Relaxed structures from a DFT study of the hcp Ru(0001) / 7.2 Cl atoms per nm² / CsCl-type RuAl(110) junction

They can include metastable forms and reference structures, such as a clean host or a free molecule. Learned potentials proposed many of the starting structures, and made any amorphous part.

The stack (Al40Cl7Ru118), relaxed in r2SCAN under constraints:
165
Lattice="7.2308 0 0 2.4954 13.5277 0 0 0 35" pbc="T T F"
Ru 4.129 0.6 6.5
Ru 6.705 1.501 6.5
Ru 2.051 2.403 6.5
Ru 4.628 3.305 6.5
Ru 7.204 4.207 6.5
Ru 2.55 5.109 6.5
Ru 5.127 6.011 6.5
Ru 7.703 6.913 6.5
Ru 3.049 7.814 6.5
Ru 5.626 8.716 6.5
Ru 8.202 9.618 6.5
Ru 3.548 10.52 6.5
Ru 6.125 11.422 6.5
Ru 8.702 12.324 6.5
Ru 4.047 13.226 6.5
Ru 7.23 0.002 8.614
Ru 2.576 0.903 8.614
Ru 5.153 1.805 8.614
Ru 7.729 2.707 8.614
Ru 3.075 3.609 8.614
Ru 5.652 4.511 8.614
Ru 8.228 5.413 8.614
Ru 3.574 6.315 8.614
Ru 6.151 7.216 8.614
Ru 8.727 8.118 8.614
Ru 4.073 9.02 8.614
Ru 6.65 9.922 8.614
Ru 9.227 10.824 8.614
Ru 4.572 11.726 8.614
Ru 7.149 12.628 8.614
Ru 4.126 0.6 10.729
Ru 6.699 1.497 10.714
Ru 2.051 2.405 10.72
Ru 4.625 3.298 10.711
Ru 7.204 4.205 10.731
Ru 2.555 5.109 10.712
Ru 5.131 6.021 10.731
Ru 7.707 6.926 10.728
Ru 3.056 7.833 10.732
Ru 5.631 8.731 10.735
Ru 8.204 9.627 10.73
Ru 3.546 10.523 10.732
Ru 6.128 11.423 10.723
Ru 8.698 12.324 10.724
Ru 4.048 13.226 10.711
Ru 0.001 0.001 12.837
Ru 0.502 2.694 12.845
Ru 3.061 3.612 12.839
Ru 5.649 4.491 12.841
Ru 1.013 5.397 12.833
Ru 3.572 6.333 12.83
Ru 6.15 7.239 12.845
Ru 4.588 11.746 12.847
Ru 2.551 0.906 12.861
Ru 5.143 1.821 12.866
Ru 1.513 8.161 12.874
Ru 4.084 9.039 12.891
Ru 6.669 9.939 12.865
Ru 9.211 10.835 12.871
Ru 7.15 12.605 12.863
Ru 5.154 6.008 14.827
Ru 7.691 6.918 14.836
Ru 4.099 0.592 14.93
Ru 6.686 1.467 14.921
Ru 2.077 2.403 14.93
Ru 4.575 3.333 14.908
Ru 7.195 4.222 14.918
Ru 2.58 5.147 14.857
Ru 3.056 7.79 14.949
Ru 5.671 8.752 14.948
Ru 3.558 10.564 14.938
Ru 8.209 9.623 15.014
Ru 6.142 11.417 15.027
Ru 8.702 12.348 14.968
Ru 4.037 13.223 14.996
Cl 6.626 5.658 16.697
Ru 0.556 2.562 16.92
Cl 2.699 6.457 16.926
Al 5.132 1.556 17.006
Al 4.169 9.229 17.012
Ru 2.028 10.904 17.043
Ru 2.435 0.932 17.071
Ru 7.221 12.517 17.091
Ru 7.23 0.007 17.205
Ru 6.705 10.011 17.157
Ru 4.692 11.88 17.165
Cl 4.147 3.656 17.551
Cl 7.423 7.986 18.281
Cl 6.879 3.435 18.892
Ru 3.657 0.091 19.235
Ru 3.668 10.22 19.219
Ru 1.248 1.699 19.285
Cl 5.026 6.136 19.271
Ru 8.469 11.855 19.311
Al 6.06 0.81 19.546
Al 3.591 2.525 19.52
Al 8.557 9.383 19.533
Al 6.074 11.044 19.493
Al 3.701 12.758 19.466
Al 3.792 7.886 19.648
Cl 1.777 5.258 19.816
Ru 2.408 3.53 21.436
Ru 4.851 1.807 21.543
Al 2.55 11.108 21.548
Ru 4.944 11.939 21.54
Ru 0.029 0.095 21.573
Al 2.442 0.945 21.573
Ru 7.319 5.165 21.637
Ru 5.034 6.818 21.624
Ru 2.54 8.585 21.586
Al 4.963 9.421 21.584
Ru 7.368 10.249 21.58
Al 7.336 12.779 21.564
Al 7.284 2.585 21.679
Al 4.86 4.289 21.737
Al 7.392 7.74 21.707
Al 2.587 6.136 21.768
Ru 3.678 0.107 23.718
Al 6.091 0.954 23.732
Ru 1.292 1.794 23.726
Al 3.67 2.659 23.712
Ru 6.101 3.482 23.748
Al 1.285 4.329 23.728
Al 3.733 7.738 23.746
Ru 6.122 8.566 23.737
Ru 3.734 10.272 23.721
Al 6.143 11.102 23.724
Ru 8.568 11.95 23.721
Al 3.756 12.794 23.719
Ru 3.702 5.193 23.767
Al 6.141 6.017 23.779
Ru 1.309 6.875 23.768
Al 8.542 9.412 23.756
Ru 0.059 0.113 25.858
Al 2.474 0.959 25.858
Ru 4.89 1.804 25.858
Al 7.306 2.65 25.858
Ru 2.49 3.495 25.858
Al 4.906 4.341 25.858
Ru 7.322 5.186 25.858
Al 2.506 6.032 25.858
Ru 4.922 6.877 25.858
Al 7.338 7.722 25.858
Ru 2.522 8.568 25.858
Al 4.938 9.413 25.858
Ru 7.354 10.259 25.858
Al 2.538 11.104 25.858
Ru 4.954 11.95 25.858
Al 7.37 12.795 25.858
Ru 3.674 0.113 27.989
Al 6.09 0.959 27.989
Ru 1.275 1.804 27.989
Al 3.69 2.65 27.989
Ru 6.106 3.495 27.989
Al 1.291 4.341 27.989
Ru 3.706 5.186 27.989
Al 6.122 6.032 27.989
Ru 1.307 6.877 27.989
Al 3.722 7.722 27.989
Ru 6.138 8.568 27.989
Al 8.553 9.413 27.989
Ru 3.738 10.259 27.989
Al 6.154 11.104 27.989
Ru 8.569 11.95 27.989
Al 3.754 12.795 27.989

The stack (Al39Cl7Ru117), relaxed in r2SCAN under constraints:
163
Lattice="7.2308 0 0 2.4954 13.5277 0 0 0 35" pbc="T T F"
Ru 4.129 0.6 6.5
Ru 6.705 1.501 6.5
Ru 2.051 2.403 6.5
Ru 4.628 3.305 6.5
Ru 7.204 4.207 6.5
Ru 2.55 5.109 6.5
Ru 5.127 6.011 6.5
Ru 7.703 6.913 6.5
Ru 3.049 7.814 6.5
Ru 5.626 8.716 6.5
Ru 8.202 9.618 6.5
Ru 3.548 10.52 6.5
Ru 6.125 11.422 6.5
Ru 8.702 12.324 6.5
Ru 4.047 13.226 6.5
Ru 7.23 0.002 8.614
Ru 2.576 0.903 8.614
Ru 5.153 1.805 8.614
Ru 7.729 2.707 8.614
Ru 3.075 3.609 8.614
Ru 5.652 4.511 8.614
Ru 8.228 5.413 8.614
Ru 3.574 6.315 8.614
Ru 6.151 7.216 8.614
Ru 8.727 8.118 8.614
Ru 4.073 9.02 8.614
Ru 6.65 9.922 8.614
Ru 9.227 10.824 8.614
Ru 4.572 11.726 8.614
Ru 7.149 12.628 8.614
Ru 4.13 0.592 10.723
Ru 6.723 1.49 10.728
Ru 2.047 2.408 10.73
Ru 4.636 3.313 10.726
Ru 7.21 4.21 10.731
Ru 2.553 5.117 10.736
Ru 5.127 6.012 10.728
Ru 7.7 6.908 10.728
Ru 3.048 7.813 10.722
Ru 5.624 8.715 10.711
Ru 8.206 9.618 10.724
Ru 3.543 10.521 10.722
Ru 6.119 11.418 10.714
Ru 8.704 12.319 10.717
Ru 4.042 13.213 10.728
Ru 2.561 0.889 12.849
Ru 5.182 1.799 12.824
Ru 3.081 3.623 12.849
Ru 1.503 8.132 12.842
Ru 6.65 9.933 12.832
Ru 7.728 2.704 12.863
Ru 5.668 4.541 12.878
Ru 1 5.402 12.891
Ru 3.591 6.315 12.851
Ru 6.133 7.211 12.857
Ru 4.058 9.007 12.865
Ru 9.211 10.828 12.871
Ru 4.574 11.724 12.868
Ru 7.142 12.591 12.858
Ru 9.721 13.515 12.884
Ru 4.123 0.615 14.823
Ru 6.72 1.503 14.861
Ru 2.087 2.406 14.853
Ru 4.637 3.281 14.851
Ru 7.207 4.168 14.944
Ru 2.592 5.131 14.937
Ru 7.709 6.928 14.926
Ru 5.611 8.726 14.915
Ru 3.528 10.498 14.937
Ru 5.134 6.002 15.012
Ru 3.047 7.788 14.997
Ru 8.168 9.602 14.972
Ru 6.128 11.418 14.961
Ru 8.646 12.386 14.974
Ru 4.041 13.217 14.959
Cl 3.728 2.013 16.715
Al 1.083 5.624 17.021
Ru 6.174 7.305 17.012
Ru 4.065 8.997 17.04
Ru 6.593 9.872 17.045
Ru 1.993 10.741 17.002
Ru 4.586 11.565 17.026
Ru 3.595 6.38 17.125
Ru 1.582 8.254 17.124
Cl 8.189 12.871 17.358
Cl 7.581 3.294 17.51
Cl 1.41 0.218 17.588
Cl 4.321 4.379 18.297
Ru 7.804 6.771 19.177
Ru 5.41 8.384 19.239
Ru 3.089 10.068 19.23
Al 7.855 9.409 19.324
Al 5.488 10.916 19.347
Al 2.979 12.507 19.349
Al 5.452 5.904 19.432
Al 3.008 7.521 19.402
Al 7.895 4.372 19.54
Cl 5.878 1.584 19.613
Cl 2.572 1.925 19.697
Ru 6.53 0.038 21.326
Ru 4.234 1.703 21.406
Ru 1.904 3.375 21.432
Al 6.685 7.631 21.447
Ru 1.84 8.475 21.407
Ru 6.659 10.165 21.418
Ru 4.258 11.829 21.388
Ru 6.662 5.095 21.486
Al 1.855 5.946 21.472
Ru 4.267 6.771 21.485
Al 4.25 9.293 21.471
Al 9.07 11 21.455
Al 6.635 12.665 21.547
Al 1.725 0.76 21.579
Al 6.693 2.63 21.597
Al 4.293 4.27 21.591
Ru 2.986 0.012 23.611
Al 5.403 0.842 23.609
Ru 0.601 1.694 23.626
Al 3.039 2.537 23.628
Ru 5.445 3.377 23.635
Al 7.86 4.24 23.62
Ru 3.015 5.083 23.609
Al 5.441 5.92 23.636
Ru 7.858 6.788 23.607
Al 3.032 7.621 23.597
Ru 5.467 8.464 23.608
Al 7.885 9.315 23.584
Ru 3.069 10.147 23.601
Al 5.48 11.007 23.598
Ru 7.907 11.843 23.586
Al 3.067 12.682 23.576
Ru 6.618 0.006 25.727
Al 1.803 0.852 25.727
Ru 4.218 1.697 25.727
Al 6.634 2.543 25.727
Ru 1.819 3.388 25.727
Al 4.234 4.234 25.727
Ru 6.65 5.079 25.727
Al 1.835 5.925 25.727
Ru 4.25 6.77 25.727
Al 6.666 7.616 25.727
Ru 1.851 8.461 25.727
Al 4.266 9.307 25.727
Ru 6.682 10.152 25.727
Al 9.098 10.998 25.727
Ru 4.282 11.843 25.727
Al 6.698 12.688 25.727
Ru 3.003 0.006 27.859
Al 5.418 0.852 27.859
Ru 0.603 1.697 27.859
Al 3.019 2.543 27.859
Ru 5.434 3.388 27.859
Al 7.85 4.234 27.859
Ru 3.035 5.079 27.859
Al 5.45 5.925 27.859
Ru 7.866 6.77 27.859
Al 3.051 7.616 27.859
Ru 5.466 8.461 27.859
Al 7.882 9.307 27.859
Ru 3.067 10.152 27.859
Al 5.482 10.998 27.859
Ru 7.898 11.843 27.859
Al 3.083 12.688 27.859

The stack (Al39Cl7Ru116), relaxed in r2SCAN under constraints:
162
Lattice="7.2308 0 0 2.4954 13.5277 0 0 0 35" pbc="T T F"
Ru 4.129 0.6 6.5
Ru 6.705 1.501 6.5
Ru 2.051 2.403 6.5
Ru 4.628 3.305 6.5
Ru 7.204 4.207 6.5
Ru 2.55 5.109 6.5
Ru 5.127 6.011 6.5
Ru 7.703 6.913 6.5
Ru 3.049 7.814 6.5
Ru 5.626 8.716 6.5
Ru 8.202 9.618 6.5
Ru 3.548 10.52 6.5
Ru 6.125 11.422 6.5
Ru 8.702 12.324 6.5
Ru 4.047 13.226 6.5
Ru 7.23 0.002 8.614
Ru 2.576 0.903 8.614
Ru 5.153 1.805 8.614
Ru 7.729 2.707 8.614
Ru 3.075 3.609 8.614
Ru 5.652 4.511 8.614
Ru 8.228 5.413 8.614
Ru 3.574 6.315 8.614
Ru 6.151 7.216 8.614
Ru 8.727 8.118 8.614
Ru 4.073 9.02 8.614
Ru 6.65 9.922 8.614
Ru 9.227 10.824 8.614
Ru 4.572 11.726 8.614
Ru 7.149 12.628 8.614
Ru 4.127 0.595 10.717
Ru 6.699 1.497 10.703
Ru 2.054 2.401 10.713
Ru 4.626 3.294 10.717
Ru 7.211 4.204 10.727
Ru 2.559 5.112 10.727
Ru 5.123 6.023 10.732
Ru 7.707 6.925 10.729
Ru 3.05 7.822 10.737
Ru 5.624 8.724 10.742
Ru 8.2 9.618 10.734
Ru 3.541 10.516 10.732
Ru 6.123 11.419 10.724
Ru 8.698 12.318 10.725
Ru 4.047 13.221 10.72
Ru 7.22 0.024 12.842
Ru 5.16 1.802 12.847
Ru 0.511 2.67 12.84
Ru 3.071 3.611 12.848
Ru 5.647 4.499 12.834
Ru 1.019 5.405 12.835
Ru 2.568 0.905 12.86
Ru 3.571 6.321 12.862
Ru 6.15 7.23 12.863
Ru 1.504 8.139 12.905
Ru 4.069 9.005 12.907
Ru 6.66 9.926 12.861
Ru 9.199 10.82 12.872
Ru 4.571 11.743 12.854
Ru 7.128 12.617 12.875
Ru 7.222 4.195 14.821
Ru 4.156 0.635 14.936
Ru 6.697 1.494 14.918
Ru 2.039 2.424 14.9
Ru 4.614 3.295 14.868
Ru 2.56 5.092 14.862
Ru 5.159 5.984 14.861
Ru 7.694 6.876 14.877
Ru 3.538 10.535 14.925
Ru 8.692 12.359 14.938
Ru 3.055 7.764 14.979
Ru 5.653 8.746 14.958
Ru 8.198 9.612 15.009
Ru 6.094 11.413 14.994
Ru 4.021 13.225 14.954
Cl 6.631 5.401 16.748
Ru 2.611 0.857 16.969
Al 4.143 9.265 17.045
Ru 9.198 10.916 17.016
Ru 7.097 12.632 17.024
Ru 6.704 10.078 17.128
Ru 4.588 11.904 17.144
Ru 9.678 13.485 17.068
Cl 3.31 3.287 17.414
Cl 3.173 6.696 17.415
Cl 6.756 2.226 17.93
Cl 7.139 7.904 18.159
Ru 3.368 10.18 19.204
Ru 8.209 11.823 19.234
Ru 5.858 13.441 19.226
Al 5.709 0.823 19.374
Al 8.253 9.333 19.421
Al 5.781 10.913 19.409
Al 3.413 12.762 19.383
Al 3.176 2.323 19.472
Al 3.43 7.764 19.456
Cl 1.37 4.892 19.576
Cl 5.254 5.198 19.602
Ru 6.899 0.003 21.441
Ru 4.497 1.665 21.419
Ru 2.01 3.409 21.37
Ru 6.947 5.066 21.361
Ru 4.647 6.713 21.368
Ru 2.189 8.453 21.445
Ru 4.595 11.831 21.436
Al 2.073 0.827 21.481
Al 4.611 9.296 21.46
Ru 7.027 10.139 21.47
Al 2.208 10.997 21.456
Al 6.997 12.656 21.477
Al 6.867 2.501 21.561
Al 4.457 4.121 21.566
Al 2.197 5.993 21.561
Al 7.036 7.631 21.56
Al 5.725 0.846 23.609
Ru 0.915 1.686 23.596
Al 3.303 2.524 23.583
Ru 5.718 3.383 23.61
Al 0.896 4.22 23.604
Ru 3.335 5.063 23.613
Al 5.773 5.909 23.603
Ru 8.186 6.744 23.613
Al 3.376 7.601 23.59
Ru 5.762 8.444 23.591
Al 8.189 9.28 23.616
Ru 3.371 10.148 23.603
Al 5.78 10.981 23.594
Ru 8.21 11.828 23.611
Al 3.398 12.68 23.588
Ru 5.811 13.513 23.607
Al 2.108 0.836 25.72
Ru 4.523 1.682 25.72
Al 6.939 2.527 25.72
Ru 2.124 3.373 25.72
Al 4.539 4.218 25.72
Ru 6.955 5.064 25.72
Al 2.139 5.909 25.72
Ru 4.555 6.755 25.72
Al 6.971 7.6 25.72
Ru 2.155 8.446 25.72
Al 4.571 9.291 25.72
Ru 6.987 10.137 25.72
Al 2.171 10.982 25.72
Ru 4.587 11.828 25.72
Al 7.003 12.673 25.72
Ru 9.418 13.519 25.72
Al 5.723 0.836 27.851
Ru 0.908 1.682 27.851
Al 3.323 2.527 27.851
Ru 5.739 3.373 27.851
Al 0.924 4.218 27.851
Ru 3.339 5.064 27.851
Al 5.755 5.909 27.851
Ru 8.17 6.755 27.851
Al 3.355 7.6 27.851
Ru 5.771 8.446 27.851
Al 8.186 9.291 27.851
Ru 3.371 10.137 27.851
Al 5.787 10.982 27.851
Ru 8.202 11.828 27.851
Al 3.387 12.673 27.851
Ru 5.803 13.519 27.851

The stack (Al40Cl7Ru117), relaxed in r2SCAN under constraints:
164
Lattice="7.2308 0 0 2.4954 13.5277 0 0 0 35" pbc="T T F"
Ru 4.129 0.6 6.5
Ru 6.705 1.501 6.5
Ru 2.051 2.403 6.5
Ru 4.628 3.305 6.5
Ru 7.204 4.207 6.5
Ru 2.55 5.109 6.5
Ru 5.127 6.011 6.5
Ru 7.703 6.913 6.5
Ru 3.049 7.814 6.5
Ru 5.626 8.716 6.5
Ru 8.202 9.618 6.5
Ru 3.548 10.52 6.5
Ru 6.125 11.422 6.5
Ru 8.702 12.324 6.5
Ru 4.047 13.226 6.5
Ru 7.23 0.002 8.614
Ru 2.576 0.903 8.614
Ru 5.153 1.805 8.614
Ru 7.729 2.707 8.614
Ru 3.075 3.609 8.614
Ru 5.652 4.511 8.614
Ru 8.228 5.413 8.614
Ru 3.574 6.315 8.614
Ru 6.151 7.216 8.614
Ru 8.727 8.118 8.614
Ru 4.073 9.02 8.614
Ru 6.65 9.922 8.614
Ru 9.227 10.824 8.614
Ru 4.572 11.726 8.614
Ru 7.149 12.628 8.614
Ru 4.127 0.595 10.729
Ru 6.703 1.497 10.725
Ru 2.053 2.393 10.706
Ru 4.633 3.301 10.731
Ru 7.196 4.2 10.722
Ru 2.555 5.112 10.723
Ru 5.126 6.02 10.723
Ru 7.7 6.93 10.723
Ru 3.05 7.823 10.725
Ru 5.627 8.727 10.74
Ru 8.203 9.624 10.738
Ru 3.544 10.52 10.731
Ru 6.126 11.423 10.728
Ru 8.696 12.318 10.722
Ru 4.049 13.218 10.727
Ru 0.507 2.702 12.838
Ru 3.072 3.596 12.819
Ru 8.222 5.414 12.811
Ru 3.585 6.316 12.839
Ru 2.497 13.517 12.83
Ru 2.559 0.905 12.852
Ru 5.15 1.814 12.871
Ru 5.64 4.514 12.862
Ru 6.148 7.228 12.858
Ru 1.502 8.139 12.884
Ru 4.076 9.02 12.889
Ru 6.66 9.932 12.863
Ru 9.213 10.831 12.88
Ru 4.586 11.736 12.861
Ru 7.142 12.609 12.872
Ru 2.537 5.093 14.824
Ru 4.099 0.617 14.941
Ru 6.772 1.477 14.904
Ru 2.049 2.358 14.884
Ru 4.611 3.357 14.903
Ru 7.199 4.197 14.856
Ru 5.099 6.017 14.87
Ru 7.706 6.902 14.867
Ru 3.06 7.796 14.917
Ru 5.664 8.739 14.944
Ru 3.558 10.526 14.942
Ru 8.206 9.602 15.008
Ru 6.128 11.424 15.022
Ru 8.702 12.346 14.957
Ru 4.032 13.221 15.013
Cl 8.215 5.349 16.679
Al 5.345 1.691 16.921
Ru 9.212 10.858 17.033
Ru 2.459 0.856 17.101
Al 4.173 9.215 17.069
Ru 6.721 10.03 17.144
Ru 7.147 12.605 17.089
Ru 4.649 11.856 17.181
Ru 2.503 13.407 17.159
Cl 3.629 3.41 17.527
Cl 3.801 6.766 17.494
Cl 6.706 3.053 18.222
Cl 7.152 7.82 18.164
Ru 3.438 10.124 19.245
Ru 1.018 1.513 19.253
Ru 8.259 11.677 19.283
Ru 5.94 13.411 19.29
Al 3.501 12.609 19.45
Al 5.851 0.633 19.475
Al 8.338 9.191 19.458
Al 5.852 10.857 19.463
Al 3.361 2.322 19.552
Al 3.635 7.741 19.574
Cl 1.585 5.003 19.723
Cl 5.418 5.255 19.747
Ru 2.151 3.382 21.428
Al 2.197 0.79 21.517
Ru 4.636 1.611 21.507
Ru 7.088 5.039 21.478
Ru 4.792 6.708 21.502
Ru 2.32 8.418 21.517
Al 4.738 9.264 21.548
Ru 7.146 10.08 21.523
Al 2.322 10.939 21.532
Ru 4.724 11.771 21.522
Al 7.12 12.599 21.54
Ru 9.528 13.447 21.53
Al 7.031 2.439 21.568
Al 4.606 4.082 21.655
Al 2.362 5.97 21.682
Al 7.18 7.589 21.66
Al 5.867 0.791 23.683
Ru 1.055 1.638 23.658
Al 3.44 2.487 23.659
Ru 5.872 3.325 23.674
Al 1.052 4.171 23.684
Ru 3.485 5.023 23.698
Al 5.923 5.857 23.699
Ru 8.328 6.705 23.702
Al 3.509 7.569 23.684
Ru 5.9 8.401 23.682
Al 8.322 9.243 23.691
Ru 3.506 10.106 23.683
Al 5.921 10.932 23.674
Ru 8.342 11.785 23.679
Al 3.528 12.633 23.671
Ru 5.942 13.47 23.675
Al 2.248 0.791 25.8
Ru 4.663 1.636 25.8
Al 7.079 2.482 25.8
Ru 2.264 3.327 25.8
Al 4.679 4.173 25.8
Ru 7.095 5.018 25.8
Al 2.28 5.864 25.8
Ru 4.695 6.709 25.8
Al 7.111 7.555 25.8
Ru 2.296 8.4 25.8
Al 4.711 9.246 25.8
Ru 7.127 10.091 25.8
Al 2.312 10.937 25.8
Ru 4.727 11.782 25.8
Al 7.143 12.628 25.8
Ru 9.559 13.473 25.8
Al 5.863 0.791 27.931
Ru 1.048 1.636 27.931
Al 3.464 2.482 27.931
Ru 5.879 3.327 27.931
Al 1.064 4.173 27.931
Ru 3.48 5.018 27.931
Al 5.895 5.864 27.931
Ru 8.311 6.709 27.931
Al 3.496 7.555 27.931
Ru 5.911 8.4 27.931
Al 8.327 9.246 27.931
Ru 3.512 10.091 27.931
Al 5.927 10.937 27.931
Ru 8.343 11.782 27.931
Al 3.528 12.628 27.931
Ru 5.943 13.473 27.931

The stack (Al40Cl7Ru117), relaxed in r2SCAN under constraints:
164
Lattice="7.2308 0 0 2.4954 13.5277 0 0 0 35" pbc="T T F"
Ru 4.129 0.6 6.5
Ru 6.705 1.501 6.5
Ru 2.051 2.403 6.5
Ru 4.628 3.305 6.5
Ru 7.204 4.207 6.5
Ru 2.55 5.109 6.5
Ru 5.127 6.011 6.5
Ru 7.703 6.913 6.5
Ru 3.049 7.814 6.5
Ru 5.626 8.716 6.5
Ru 8.202 9.618 6.5
Ru 3.548 10.52 6.5
Ru 6.125 11.422 6.5
Ru 8.702 12.324 6.5
Ru 4.047 13.226 6.5
Ru 7.23 0.002 8.614
Ru 2.576 0.903 8.614
Ru 5.153 1.805 8.614
Ru 7.729 2.707 8.614
Ru 3.075 3.609 8.614
Ru 5.652 4.511 8.614
Ru 8.228 5.413 8.614
Ru 3.574 6.315 8.614
Ru 6.151 7.216 8.614
Ru 8.727 8.118 8.614
Ru 4.073 9.02 8.614
Ru 6.65 9.922 8.614
Ru 9.227 10.824 8.614
Ru 4.572 11.726 8.614
Ru 7.149 12.628 8.614
Ru 4.135 0.597 10.749
Ru 6.698 1.497 10.733
Ru 2.059 2.405 10.725
Ru 4.631 3.31 10.721
Ru 7.203 4.219 10.73
Ru 2.552 5.117 10.722
Ru 5.129 6.014 10.728
Ru 7.7 6.914 10.733
Ru 3.049 7.817 10.72
Ru 5.619 8.717 10.725
Ru 8.204 9.617 10.72
Ru 3.544 10.519 10.724
Ru 6.119 11.422 10.722
Ru 8.699 12.325 10.731
Ru 4.047 13.219 10.718
Ru 0.51 2.709 12.825
Ru 3.094 3.617 12.838
Ru 3.582 6.329 12.841
Ru 6.655 9.924 12.833
Ru 4.565 11.721 12.848
Ru 2.57 0.889 12.854
Ru 5.16 1.816 12.866
Ru 5.654 4.525 12.879
Ru 0.998 5.411 12.877
Ru 6.121 7.225 12.858
Ru 1.509 8.147 12.852
Ru 4.053 9.021 12.882
Ru 9.216 10.818 12.857
Ru 7.152 12.603 12.88
Ru 9.72 13.523 12.858
Ru 2.069 2.411 14.836
Ru 4.128 0.615 14.884
Ru 6.712 1.5 14.866
Ru 4.618 3.332 14.891
Ru 2.598 5.138 14.905
Ru 7.691 6.946 14.89
Ru 5.625 8.744 14.948
Ru 6.084 11.357 14.929
Ru 8.699 12.323 14.929
Ru 4.03 13.188 14.891
Ru 7.211 4.196 14.953
Ru 5.137 5.998 14.971
Ru 3.033 7.807 15.002
Ru 8.183 9.608 15.009
Ru 3.548 10.539 14.955
Cl 0.63 2.626 16.709
Al 1.064 5.643 16.94
Ru 6.129 7.206 17.005
Ru 3.641 6.402 17.103
Ru 4.05 8.961 17.088
Ru 2.008 10.715 17.087
Al 7.117 12.312 17.069
Cl 3.787 0.934 17.212
Ru 1.548 8.2 17.16
Ru 6.655 9.768 17.178
Cl 3.511 12.864 17.474
Cl 4.079 4.081 17.856
Cl 6.167 1.913 18.917
Ru 7.489 6.292 19.198
Al 5.099 5.469 19.335
Ru 5.144 7.96 19.257
Ru 2.817 9.624 19.307
Al 5.227 10.508 19.345
Ru 7.626 11.331 19.3
Al 2.714 7.093 19.431
Al 7.598 8.782 19.438
Al 2.737 12.11 19.518
Al 5.084 0.183 19.619
Cl 0.882 4.071 19.603
Cl 2.279 1.34 19.753
Ru 6.482 4.531 21.326
Ru 1.633 2.89 21.499
Ru 4.029 6.234 21.47
Al 6.416 7.104 21.526
Ru 1.591 7.92 21.504
Al 3.996 8.766 21.529
Ru 6.382 9.629 21.488
Al 8.797 10.436 21.53
Ru 4.002 11.295 21.479
Al 6.387 12.148 21.529
Ru 3.895 1.236 21.554
Al 6.364 1.965 21.58
Al 4.054 3.779 21.626
Ru 8.819 12.971 21.595
Al 1.459 0.233 21.666
Al 1.647 5.469 21.653
Al 5.205 5.392 23.645
Al 7.613 8.782 23.645
Al 5.158 0.339 23.694
Ru 0.359 1.183 23.682
Al 2.766 2.032 23.722
Ru 5.2 2.864 23.657
Al 7.602 3.719 23.656
Ru 2.785 4.561 23.686
Ru 7.591 6.254 23.675
Al 2.793 7.092 23.664
Ru 5.204 7.935 23.666
Ru 2.797 9.622 23.667
Al 5.217 10.466 23.662
Ru 7.626 11.308 23.675
Al 2.836 12.153 23.698
Ru 5.254 12.996 23.677
Al 1.545 0.326 25.791
Ru 3.96 1.171 25.791
Al 6.376 2.017 25.791
Ru 1.561 2.862 25.791
Al 3.976 3.707 25.791
Ru 6.392 4.553 25.791
Al 1.577 5.398 25.791
Ru 3.992 6.244 25.791
Al 6.408 7.089 25.791
Ru 1.593 7.935 25.791
Al 4.008 8.78 25.791
Ru 6.424 9.626 25.791
Al 8.839 10.471 25.791
Ru 4.024 11.317 25.791
Al 6.44 12.162 25.791
Ru 8.855 13.008 25.791
Al 5.16 0.326 27.922
Ru 0.345 1.171 27.922
Al 2.761 2.017 27.922
Ru 5.176 2.862 27.922
Al 7.592 3.707 27.922
Ru 2.777 4.553 27.922
Al 5.192 5.398 27.922
Ru 7.608 6.244 27.922
Al 2.792 7.089 27.922
Ru 5.208 7.935 27.922
Al 7.624 8.78 27.922
Ru 2.808 9.626 27.922
Al 5.224 10.471 27.922
Ru 7.64 11.317 27.922
Al 2.824 12.162 27.922
Ru 5.24 13.008 27.922
